Relaxed structures from a DFT study of an adlayer of C2H4 on Si-terminated IrSi(011) (axes b < a < c)

They can include metastable forms and reference structures, such as a clean host or a free molecule. Learned potentials proposed many of the starting structures, and made any amorphous part.

A slab (C24H48Ir48Si48), relaxed in rev-vdW-DF2 with the first 48 atoms held:
168
Lattice="13.176 0 0 -5.5698 11.9409 0 0 0 22.5" pbc="T T F"
Si 6.923 2.416 6
Si -0.296 2.818 6
Si 2.237 5.401 6
Si 8.194 5.803 6
Si -2.449 8.386 6
Si 3.507 8.788 6
Si 6.04 11.371 6
Si -1.179 11.774 6
Ir 0.398 0.6 6.788
Ir 4.62 2.107 6.788
Ir 8.888 3.585 6.788
Ir -0.066 5.092 6.788
Ir 4.201 6.571 6.788
Ir 8.423 8.078 6.788
Ir -0.485 9.556 6.788
Ir 3.737 11.063 6.788
Ir 6.696 0.194 7.05
Ir 10.963 1.672 7.05
Ir 2.009 3.179 7.05
Ir 6.277 4.657 7.05
Ir -2.677 6.164 7.05
Ir 1.59 7.643 7.05
Ir 5.812 9.15 7.05
Ir -3.096 10.628 7.05
Si 2.703 0.961 7.837
Si 8.66 1.364 7.837
Si 11.193 3.947 7.837
Si 3.973 4.349 7.837
Si 6.506 6.932 7.837
Si -0.713 7.334 7.837
Si 1.82 9.917 7.837
Si 7.777 10.319 7.837
Si 12.434 0.724 8.916
Si 5.215 1.126 8.916
Si 7.747 3.709 8.916
Si 0.528 4.111 8.916
Si 3.061 6.694 8.916
Si 9.018 7.096 8.916
Si -1.625 9.68 8.916
Si 4.331 10.082 8.916
Ir 10.131 0.415 9.704
Ir 1.222 1.894 9.704
Ir 5.444 3.401 9.704
Ir 9.712 4.879 9.704
Ir 0.758 6.386 9.704
Ir 5.025 7.864 9.704
Ir -3.929 9.371 9.704
Ir 0.339 10.849 9.704
Ir 7.113 5.93 9.946
Ir -1.844 7.516 9.945
Ir 7.526 1.521 9.978
Ir 11.788 2.957 10
Ir 2.825 4.501 9.982
Ir 2.436 8.931 9.966
Ir 6.632 10.451 9.964
Ir -2.269 11.922 9.98
Si 3.479 2.299 10.637
Si -1.184 5.263 10.615
Si 7.299 8.234 10.637
Si 2.618 11.248 10.633
Si 4.838 5.604 10.705
Si 0.19 8.589 10.686
Si -4.535 11.557 10.749
Si 9.533 2.612 10.751
Si -0.052 1.819 11.817
Si 5.984 2.293 11.827
Si 8.496 4.78 11.829
Si 1.263 5.291 11.831
Si 3.765 7.784 11.827
Si -3.425 8.331 11.804
Si -0.922 10.855 11.814
Si 5.112 11.226 11.818
Ir -2.65 6.071 12.274
Ir 6.633 0.035 12.503
Ir 6.169 4.55 12.542
Ir 5.764 8.918 12.489
Ir 4.024 1.13 12.607
Ir 10.879 1.505 12.582
Ir 1.849 3.042 12.565
Ir 7.911 6.971 12.598
Ir 1.454 7.557 12.643
Ir -1.214 8.623 12.633
Ir 3.174 10.014 12.581
Ir -0.725 4.107 12.666
Ir 3.486 5.551 12.722
Ir -3.176 10.622 12.687
Ir 8.238 2.565 12.771
Ir 7.323 11.422 12.75
Si 8.895 0.384 13.526
Si 1.66 0.831 13.504
Si 4.184 3.41 13.522
Si -0.575 6.449 13.503
Si 5.602 6.711 13.489
Si 8.083 9.264 13.522
Si 0.868 9.748 13.474
Si 10.146 3.867 13.832
H -3.178 7.135 14.315
C 5.867 0.075 14.519
C 4.973 1.248 14.543
C 9.075 6.586 14.492
C 4.978 8.87 14.51
C 4.089 10.048 14.528
H -0.645 1.491 14.626
C 11.449 1.548 14.641
H 5.582 2.15 14.65
C 1.06 3.332 14.576
C 0.202 4.541 14.557
C 6.627 4.803 14.634
H 7.692 4.793 14.552
H 0.864 5.423 14.568
H 4.389 7.973 14.749
H 4.691 10.948 14.668
C 1.809 7.894 14.787
C -1.568 8.523 14.773
H -2.654 8.585 14.837
H -0.271 11.119 14.786
H 0.48 2.487 14.94
C 3.336 5.277 14.933
H 2.884 7.909 14.874
C -2.854 11.166 14.854
H -1.784 11.248 14.934
C 8.065 2.15 15.005
C 9.516 5.239 15.046
C 7.186 10.834 15.001
H 2.276 5.277 15.144
H 6.671 0.127 15.243
H 11.123 0.65 15.156
H 7 2.126 15.188
H 6.34 3.928 15.204
C 6.123 6.124 15.211
C -1.038 7.173 15.228
H 8.544 7.181 15.245
H 6.122 10.752 15.159
C 2.041 0.522 15.304
C 10.948 2.813 15.262
H 1.897 3.43 15.255
C 3.963 3.937 15.334
H 5.764 8.895 15.258
C 1.2 9.217 15.256
H -1.185 9.375 15.326
H 3.358 10.032 15.334
C 8.702 0.804 15.357
H 4.264 1.244 15.372
H -0.485 4.648 15.402
H 1.457 7.036 15.36
C 7.877 9.52 15.369
H -3.166 10.297 15.41
H 3.749 6.135 15.459
H 7.537 11.705 15.531
H 8.462 2.991 15.571
H 10.462 5.37 15.594
H 6.939 6.728 15.621
H 2.729 1.272 15.704
H -1.432 3.366 15.77
H 8.851 4.828 15.821
H -1.808 6.617 15.768
H 1.895 9.861 15.805
H 9.628 0.893 15.923
H 3.306 3.302 15.945
H 4.863 4.042 15.939
H -0.193 7.244 15.919
H 7.225 8.79 15.863
H 0.355 9.088 15.93
H 8.072 0.149 15.972
H 10.182 2.656 16.032
H 5.382 6.012 16.007
H -4.431 9.615 16.021
H 1.265 0.399 16.061

A slab (C24H48Ir48Si48), relaxed in rev-vdW-DF2 with the first 48 atoms held:
168
Lattice="13.176 0 0 -5.5698 11.9409 0 0 0 22.5" pbc="T T F"
Si 6.923 2.416 6
Si -0.296 2.818 6
Si 2.237 5.401 6
Si 8.194 5.803 6
Si -2.449 8.386 6
Si 3.507 8.788 6
Si 6.04 11.371 6
Si -1.179 11.774 6
Ir 0.398 0.6 6.788
Ir 4.62 2.107 6.788
Ir 8.888 3.585 6.788
Ir -0.066 5.092 6.788
Ir 4.201 6.571 6.788
Ir 8.423 8.078 6.788
Ir -0.485 9.556 6.788
Ir 3.737 11.063 6.788
Ir 6.696 0.194 7.05
Ir 10.963 1.672 7.05
Ir 2.009 3.179 7.05
Ir 6.277 4.657 7.05
Ir -2.677 6.164 7.05
Ir 1.59 7.643 7.05
Ir 5.812 9.15 7.05
Ir -3.096 10.628 7.05
Si 2.703 0.961 7.837
Si 8.66 1.364 7.837
Si 11.193 3.947 7.837
Si 3.973 4.349 7.837
Si 6.506 6.932 7.837
Si -0.713 7.334 7.837
Si 1.82 9.917 7.837
Si 7.777 10.319 7.837
Si 12.434 0.724 8.916
Si 5.215 1.126 8.916
Si 7.747 3.709 8.916
Si 0.528 4.111 8.916
Si 3.061 6.694 8.916
Si 9.018 7.096 8.916
Si -1.625 9.68 8.916
Si 4.331 10.082 8.916
Ir 10.131 0.415 9.704
Ir 1.222 1.894 9.704
Ir 5.444 3.401 9.704
Ir 9.712 4.879 9.704
Ir 0.758 6.386 9.704
Ir 5.025 7.864 9.704
Ir -3.929 9.371 9.704
Ir 0.339 10.849 9.704
Ir -1.846 7.515 9.938
Ir 7.516 1.502 9.963
Ir 11.784 2.959 9.963
Ir 2.833 4.501 9.981
Ir 7.123 5.955 10.018
Ir 2.43 8.923 9.972
Ir 6.629 10.463 9.989
Ir -2.264 11.909 9.973
Si 3.488 2.286 10.623
Si -1.187 5.284 10.58
Si 2.613 11.231 10.641
Si 4.84 5.606 10.706
Si 7.302 8.243 10.692
Si 0.179 8.581 10.707
Si -4.523 11.566 10.697
Si 9.521 2.597 10.758
Si -0.071 1.876 11.797
Si 5.971 2.233 11.803
Si 8.419 4.829 11.839
Si 1.273 5.296 11.824
Si 3.754 7.769 11.819
Si -3.435 8.306 11.819
Si -0.944 10.781 11.818
Si 5.055 11.28 11.827
Ir -2.712 6.016 12.274
Ir 1.915 3.01 12.478
Ir 5.778 8.924 12.477
Ir 1.047 11.909 12.513
Ir 4.029 1.063 12.575
Ir -0.67 4.089 12.562
Ir 6.15 4.483 12.554
Ir 3.195 9.983 12.61
Ir 7.238 11.607 12.65
Ir 10.84 1.688 12.702
Ir 8.168 2.511 12.747
Ir 3.505 5.535 12.733
Ir 1.473 7.542 12.665
Ir -1.225 8.54 12.659
Ir -3.257 10.559 12.697
Ir 7.893 7.106 12.816
Si 10.16 3.882 13.433
Si 8.923 0.354 13.515
Si 1.73 0.815 13.479
Si 4.148 3.36 13.514
Si -0.551 6.365 13.472
Si 0.854 9.706 13.504
Si 5.59 6.625 13.575
Si 7.882 9.527 13.648
C 4.935 1.181 14.523
C 1.088 3.056 14.478
C 0.213 4.244 14.514
C 4.994 8.607 14.494
C 0.233 11.93 14.517
H 5.564 2.069 14.624
H 0.819 5.146 14.641
C 8.998 6.491 14.636
H 10.077 6.469 14.609
H 4.334 7.726 14.643
C 4.122 9.802 14.569
H 0.467 2.176 14.683
H 7.682 4.458 14.673
C 6.603 4.553 14.65
H -0.37 11.046 14.749
C 1.778 7.84 14.814
H -2.628 8.233 14.765
C -1.554 8.249 14.791
H 4.729 10.663 14.825
C -2.924 10.925 14.844
C 6.87 11.661 14.788
H 5.79 11.758 14.834
C 11.077 2.353 14.899
C 3.278 5.195 14.943
C 8.395 7.75 14.913
H 2.849 7.853 14.948
H -1.848 10.926 14.942
C 8.034 1.919 15.017
H -1.031 2.381 15.044
H 2.212 5.18 15.108
H 8.589 5.597 15.084
H 9.11 8.546 15.146
H 6.974 1.879 15.212
H 1.86 3.054 15.238
H 6.242 3.67 15.166
C -1.006 6.899 15.244
H 6.578 0.011 15.277
C 2.054 0.328 15.272
H 12.838 0.596 15.29
H 4.222 1.202 15.345
C 10.441 3.696 15.265
C 3.894 3.848 15.332
H -0.5 4.234 15.338
C 6.09 5.856 15.264
H 5.752 8.534 15.275
C 1.161 9.162 15.285
H 3.348 9.719 15.329
C 7.367 10.341 15.332
C 8.697 0.584 15.358
H 1.411 6.972 15.355
H -1.263 9.097 15.401
H -3.291 10.094 15.449
H 10.676 1.521 15.45
H 8.436 2.767 15.547
H 3.661 6.044 15.509
H 7.534 7.814 15.571
H -2.03 4.431 15.657
H -1.777 6.282 15.728
H 2.761 0.971 15.803
H 6.875 6.344 15.843
H 1.855 9.798 15.848
H 2.462 11.784 15.814
H 1.205 0.236 15.948
H 3.23 3.212 15.929
H 4.787 3.934 15.948
H 0.306 9.028 15.948
H 6.571 9.822 15.876
H 9.554 0.633 16.034
H 9.623 3.652 15.986
H 5.284 5.709 15.986
H -0.195 6.975 15.975
H 8.191 10.432 16.049

A slab (C24H48Ir48Si48), relaxed in rev-vdW-DF2 with the first 48 atoms held:
168
Lattice="13.176 0 0 -5.5698 11.9409 0 0 0 22.5" pbc="T T F"
Si 6.923 2.416 6
Si -0.296 2.818 6
Si 2.237 5.401 6
Si 8.194 5.803 6
Si -2.449 8.386 6
Si 3.507 8.788 6
Si 6.04 11.371 6
Si -1.179 11.774 6
Ir 0.398 0.6 6.788
Ir 4.62 2.107 6.788
Ir 8.888 3.585 6.788
Ir -0.066 5.092 6.788
Ir 4.201 6.571 6.788
Ir 8.423 8.078 6.788
Ir -0.485 9.556 6.788
Ir 3.737 11.063 6.788
Ir 6.696 0.194 7.05
Ir 10.963 1.672 7.05
Ir 2.009 3.179 7.05
Ir 6.277 4.657 7.05
Ir -2.677 6.164 7.05
Ir 1.59 7.643 7.05
Ir 5.812 9.15 7.05
Ir -3.096 10.628 7.05
Si 2.703 0.961 7.837
Si 8.66 1.364 7.837
Si 11.193 3.947 7.837
Si 3.973 4.349 7.837
Si 6.506 6.932 7.837
Si -0.713 7.334 7.837
Si 1.82 9.917 7.837
Si 7.777 10.319 7.837
Si 12.434 0.724 8.916
Si 5.215 1.126 8.916
Si 7.747 3.709 8.916
Si 0.528 4.111 8.916
Si 3.061 6.694 8.916
Si 9.018 7.096 8.916
Si -1.625 9.68 8.916
Si 4.331 10.082 8.916
Ir 10.131 0.415 9.704
Ir 1.222 1.894 9.704
Ir 5.444 3.401 9.704
Ir 9.712 4.879 9.704
Ir 0.758 6.386 9.704
Ir 5.025 7.864 9.704
Ir -3.929 9.371 9.704
Ir 0.339 10.849 9.704
Ir -1.855 7.503 9.944
Ir 6.638 10.467 9.937
Ir 7.527 1.517 9.986
Ir 11.79 2.956 9.977
Ir 2.835 4.506 9.988
Ir 7.1 5.933 9.977
Ir 2.43 8.93 9.962
Ir -2.256 11.926 9.98
Si -1.181 5.262 10.594
Si 7.314 8.226 10.608
Si 3.496 2.299 10.652
Si 0.163 8.597 10.68
Si 2.615 11.238 10.668
Si -4.522 11.563 10.717
Si 9.52 2.639 10.764
Si 4.818 5.63 10.763
Si -0.052 1.839 11.803
Si 6.018 2.307 11.838
Si 8.432 4.822 11.814
Si 1.3 5.263 11.821
Si 3.757 7.802 11.828
Si -3.448 8.24 11.823
Si -0.919 10.835 11.826
Si 5.083 11.193 11.805
Ir -2.657 5.97 12.288
Ir 5.861 8.91 12.309
Ir 6.654 0.019 12.536
Ir 10.83 1.509 12.502
Ir 6.099 4.539 12.511
Ir 4.068 1.111 12.622
Ir 1.91 2.999 12.58
Ir -0.628 4.114 12.618
Ir 1.4 7.536 12.566
Ir -1.238 8.591 12.643
Ir 3.178 9.965 12.644
Ir -3.219 10.566 12.642
Ir 7.902 7.031 12.729
Ir 7.285 11.469 12.697
Ir 8.244 2.608 12.81
Ir 3.498 5.62 12.813
Si 8.926 0.392 13.547
Si 1.682 0.79 13.492
Si -0.605 6.419 13.5
Si 0.875 9.716 13.498
Si 4.189 3.436 13.559
Si 7.979 9.316 13.551
Si 9.908 4.193 13.931
Si 5.159 7.216 13.963
H 7.652 4.871 14.385
H -3.272 7.23 14.435
H 5.007 10.3 14.429
C 11.399 1.836 14.524
H -0.699 1.871 14.455
C 0.316 4.46 14.515
C 6.592 4.835 14.535
H 0.98 5.333 14.492
C 5.906 0.021 14.564
C 4.997 1.183 14.568
C 1.169 3.253 14.602
H 5.578 2.098 14.701
C 8.938 6.805 14.662
C 1.714 7.749 14.692
H 2.781 7.657 14.671
C 4.075 9.806 14.656
C -1.508 8.448 14.798
C -2.861 11.017 14.795
H -2.586 8.562 14.881
H -1.784 11.066 14.855
H -0.225 11.064 14.852
C 7.056 11.158 14.886
C 8.077 2.143 15.023
H 0.608 2.407 14.999
C 3.362 5.216 15.049
H 5.976 11.178 14.994
H 11.169 0.953 15.107
H 6.424 3.943 15.134
H 7.009 2.05 15.167
C 10.848 3.075 15.161
C 6.113 6.099 15.182
C -1.034 7.069 15.24
C 1.26 9.096 15.244
H 6.722 0.084 15.278
C 2.072 0.379 15.28
H 2.009 3.371 15.269
H -0.378 4.597 15.35
H 2.303 5.19 15.264
C 9.243 5.436 15.261
H 1.333 6.907 15.263
C 4.474 8.47 15.258
C 7.635 9.819 15.336
H 12.996 0.078 15.424
C 8.768 0.825 15.386
H 4.264 1.158 15.373
C 4.023 3.879 15.396
H 8.462 7.477 15.393
H -1.075 9.269 15.359
H -3.195 10.153 15.355
H 3.546 10.43 15.381
H 8.398 3.002 15.612
H 3.752 6.057 15.619
H 6.94 6.688 15.594
H 2.771 1.089 15.728
H -1.562 3.642 15.697
H -1.859 6.496 15.666
H 2.081 9.649 15.708
H 6.879 9.167 15.783
H 9.707 0.947 15.927
H 10.114 2.842 15.942
H 8.47 5.049 15.941
H 10.118 5.529 15.932
H 5.373 8.642 15.878
H 1.293 0.23 16.027
H 8.159 0.169 16.023
H 3.406 3.218 16.02
H 4.955 3.986 15.951
H 5.45 5.919 16.04
H -0.251 7.093 16.005
H 3.76 8.071 15.993
H 0.476 9.022 16
H 8.449 9.902 16.063
